Relaxed crystal structures

WMoTe4 (Pmn21), relaxed in r2SCAN:
{"group": "Pmn2_1", "cell": {"a": 3.501, "b": 6.324, "c": 15.009}, "sites": [["W", "2a", 0, 0.5823, 0.5], ["Mo", "2a", 0, 0.0593, 0.0135], ["Te", "2a", 0, 0.8399, 0.6441], ["Te", "2a", 0, 0.6647, 0.104], ["Te", "2a", 0, 0.3195, 0.8692], ["Te", "2a", 0, 0.1898, 0.4091]]}

WMoSi4 (Cccm), relaxed in r2SCAN:
{"group": "Cccm", "cell": {"a": 4.528, "b": 7.851, "c": 9.011}, "sites": [["Mo", "4a", 0, 0, 0.25], ["W", "4e", 0.25, 0.25, 0], ["Si", "8h", 0, 0.3352, 0.25], ["Si", "8l", 0.2523, 0.5819, 0]]}
